Relaxed structures: Fm-3m Co(111) on P-62m CaAgAs(10-10)

6 cells of Co(111) on 1 of CaAgAs(10-10), with [1-21] along [0001]; the film is strained by −0.6% and −3.4% in the plane and +2.2% along its normal. The learned potential PET-MAD placed the film on the substrate, for up to three pairs of terminations. DFT then relaxed up to 6 Å on each side of the interface, with the rest of the substrate held and the rest of the film rigid, and the same atoms of each slab alone.

The interface (Ag12As12Ca12Co36), relaxed in r2SCAN+rVV10:
72
Lattice="4.2642 0 0 0 7.1804 0 0 0 50.4" pbc="T T F"
As 0.001 0.005 7.574
Ca 4.263 2.899 7.662
Ag 2.132 5.588 7.831
Ag 2.127 0.902 9.123
As 2.132 3.571 9.576
Ca 4.263 5.732 10.176
Ca 4.263 2.072 11.219
As 2.131 7.178 11.74
Ag 2.132 4.486 12.228
Ag 2.132 1.798 13.78
As 0 3.59 13.78
Ca 0 6.562 13.78
Ag 2.132 4.486 15.331
As 2.132 0 15.852
Ca 0 2.104 16.353
Ca 0 5.695 17.425
As 2.132 3.59 17.925
Ag 2.132 0.896 18.446
As 0 0 19.998
Ca 0 2.971 19.998
Ag 2.132 5.388 19.998
Ag 2.132 0.896 21.55
As 2.132 3.59 22.071
Ca 0 5.695 22.571
Ca 0 2.104 23.643
As 2.132 0 24.144
Ag 2.132 4.486 24.665
Ag 2.124 1.839 26.18
As 4.257 3.587 26.233
Ca 4.26 6.549 26.174
Ag 2.12 4.468 27.767
As 2.127 7.139 28.108
Ca 4.234 2.107 28.829
Ca 4.253 5.685 29.926
Ag 2.091 0.741 30.475
As 2.087 3.549 30.477
Co 1.324 2.199 32.507
Co 3.457 3.433 32.504
Co 1.313 4.647 32.516
Co 3.504 1 32.608
Co 3.441 5.845 32.637
Co 1.312 6.977 32.675
Co 2.708 2.217 34.547
Co 0.569 3.404 34.531
Co 0.582 1.023 34.621
Co 2.705 4.591 34.567
Co 0.574 5.784 34.63
Co 2.717 7.002 34.644
Co 1.972 1.015 36.632
Co 4.094 2.209 36.616
Co 1.959 3.399 36.61
Co 4.096 4.593 36.626
Co 1.972 5.791 36.632
Co 4.109 6.992 36.642
Co 3.365 1.007 38.668
Co 1.233 2.204 38.668
Co 3.365 3.401 38.668
Co 1.233 4.597 38.668
Co 3.365 5.794 38.668
Co 1.233 6.991 38.668
Co 0.522 1.007 40.734
Co 2.654 2.204 40.734
Co 0.522 3.401 40.734
Co 2.654 4.597 40.734
Co 0.522 5.794 40.734
Co 2.654 6.991 40.734
Co 1.943 1.007 42.799
Co 4.075 2.204 42.799
Co 1.943 3.401 42.799
Co 4.075 4.597 42.799
Co 1.943 5.794 42.799
Co 4.075 6.991 42.799

The strained slab of Fm-3m Co(111) alone (Co36), relaxed in r2SCAN+rVV10:
36
Lattice="4.2642 0 0 0 7.1804 0 0 0 24" pbc="T T F"
Co 3.45 1.001 6.948
Co 1.318 2.197 6.948
Co 3.45 3.394 6.948
Co 1.318 4.591 6.948
Co 3.45 5.788 6.948
Co 1.318 6.984 6.948
Co 0.583 1.001 8.931
Co 2.715 2.197 8.931
Co 0.583 3.394 8.931
Co 2.715 4.591 8.931
Co 0.583 5.787 8.931
Co 2.715 6.984 8.931
Co 1.992 1.001 10.986
Co 4.124 2.197 10.986
Co 1.992 3.394 10.986
Co 4.124 4.591 10.986
Co 1.992 5.788 10.986
Co 4.124 6.984 10.986
Co 3.412 1.001 13.033
Co 1.28 2.197 13.033
Co 3.412 3.394 13.033
Co 1.28 4.591 13.033
Co 3.412 5.788 13.033
Co 1.28 6.984 13.033
Co 0.57 1.001 15.099
Co 2.702 2.197 15.099
Co 0.57 3.394 15.099
Co 2.702 4.591 15.099
Co 0.57 5.788 15.099
Co 2.702 6.984 15.099
Co 1.991 1.001 17.165
Co 4.123 2.197 17.165
Co 1.991 3.394 17.165
Co 4.123 4.591 17.165
Co 1.991 5.788 17.165
Co 4.123 6.984 17.165

The interface (Ag12As12Ca12Co36), relaxed in r2SCAN+rVV10:
72
Lattice="4.2642 0 0 0 7.1804 0 0 0 50.4" pbc="T T F"
Ag 2.128 1.228 7.464
As 2.134 3.754 7.692
Ca 0.002 5.638 8.06
Ca 4.261 2.271 9.29
As 2.131 7.157 9.735
Ag 2.128 4.495 10.287
Ag 2.133 1.818 11.813
Ca 4.263 6.577 11.793
As 4.264 3.613 11.869
Ag 2.132 4.486 13.343
As 2.132 0 13.864
Ca 0 2.104 14.365
Ca 0 5.695 15.437
As 2.132 3.59 15.937
Ag 2.132 0.896 16.458
As 0 0 18.01
Ca 0 2.971 18.01
Ag 2.132 5.388 18.01
Ag 2.132 0.896 19.562
As 2.132 3.59 20.083
Ca 0 5.695 20.583
Ca 0 2.104 21.655
As 2.132 0 22.155
Ag 2.132 4.486 22.676
Ag 2.132 1.798 24.228
As 0 3.59 24.228
Ca 0 6.562 24.228
Ag 2.132 4.486 25.78
As 2.126 7.171 26.287
Ca 4.252 2.088 26.758
Ca 4.25 5.706 27.879
As 2.111 3.549 28.318
Ag 2.092 0.816 28.928
Ca 4.242 2.954 30.282
Ag 2.112 5.358 30.312
As 4.197 7.129 30.544
Co 3.516 1.045 32.627
Co 3.509 5.763 32.593
Co 1.369 6.967 32.614
Co 1.408 2.204 32.741
Co 1.367 4.526 32.712
Co 3.497 3.411 32.825
Co 2.752 6.986 34.62
Co 0.62 0.988 34.681
Co 2.759 2.184 34.749
Co 2.754 4.614 34.737
Co 0.62 5.793 34.657
Co 0.636 3.389 34.755
Co 2.011 1 36.737
Co 4.152 4.599 36.747
Co 2.007 5.799 36.731
Co 4.134 6.986 36.72
Co 4.154 2.195 36.752
Co 2.026 3.401 36.755
Co 3.412 1.006 38.78
Co 1.28 2.202 38.78
Co 3.412 3.399 38.78
Co 1.28 4.596 38.78
Co 3.412 5.793 38.78
Co 1.28 6.989 38.78
Co 0.569 1.006 40.846
Co 2.701 2.202 40.846
Co 0.569 3.399 40.846
Co 2.701 4.596 40.846
Co 0.569 5.793 40.846
Co 2.701 6.989 40.846
Co 1.99 1.006 42.912
Co 4.122 2.202 42.912
Co 1.99 3.399 42.912
Co 4.122 4.596 42.912
Co 1.99 5.793 42.912
Co 4.122 6.989 42.912

The interface (Ag12As12Ca12Co36), relaxed in r2SCAN+rVV10:
72
Lattice="4.2642 0 0 0 7.1804 0 0 0 50.4" pbc="T T F"
Ca 4.262 1.94 7.339
As 2.13 0.12 7.728
Ag 2.128 4.766 8.467
Ag 2.131 1.835 9.835
As 4.262 3.612 9.757
Ca 4.262 6.623 9.762
Ag 2.132 4.492 11.377
As 2.131 0.01 11.897
Ca 0 2.104 12.365
Ca 0 5.695 13.437
As 2.132 3.59 13.937
Ag 2.132 0.896 14.458
As 0 0 16.01
Ca 0 2.971 16.01
Ag 2.132 5.388 16.01
Ag 2.132 0.896 17.562
As 2.132 3.59 18.083
Ca 0 5.695 18.583
Ca 0 2.104 19.655
As 2.132 0 20.155
Ag 2.132 4.486 20.676
Ag 2.132 1.798 22.228
As 0 3.59 22.228
Ca 0 6.562 22.228
Ag 2.132 4.486 23.78
As 2.132 0 24.301
Ca 0 2.104 24.802
Ca 4.259 5.668 25.825
As 2.126 3.583 26.408
Ag 2.124 0.942 26.831
Ag 2.112 5.519 28.25
As 4.25 0.094 28.274
Ca 4.246 2.91 28.56
Ag 2.046 0.841 30.362
Ca 4.209 5.691 30.561
As 2.1 3.561 30.676
Co 3.515 0.975 32.709
Co 1.351 2.176 32.68
Co 3.499 3.429 32.741
Co 1.399 4.616 32.82
Co 1.4 6.978 32.824
Co 3.508 5.83 33.025
Co 2.73 2.196 34.729
Co 0.592 1.002 34.791
Co 0.603 3.385 34.779
Co 2.753 4.566 34.862
Co 0.645 5.775 34.893
Co 2.743 7.001 34.888
Co 4.117 2.194 36.834
Co 1.989 1.008 36.855
Co 1.991 3.383 36.852
Co 4.139 4.582 36.874
Co 2.013 5.785 36.887
Co 4.14 6.987 36.877
Co 3.395 0.999 38.905
Co 1.263 2.196 38.905
Co 3.395 3.393 38.905
Co 1.263 4.589 38.905
Co 3.395 5.786 38.905
Co 1.263 6.983 38.905
Co 0.552 0.999 40.971
Co 2.684 2.196 40.971
Co 0.552 3.393 40.971
Co 2.684 4.589 40.971
Co 0.552 5.786 40.971
Co 2.684 6.983 40.971
Co 1.974 0.999 43.036
Co 4.106 2.196 43.036
Co 1.974 3.393 43.036
Co 4.106 4.589 43.036
Co 1.974 5.786 43.036
Co 4.106 6.983 43.036
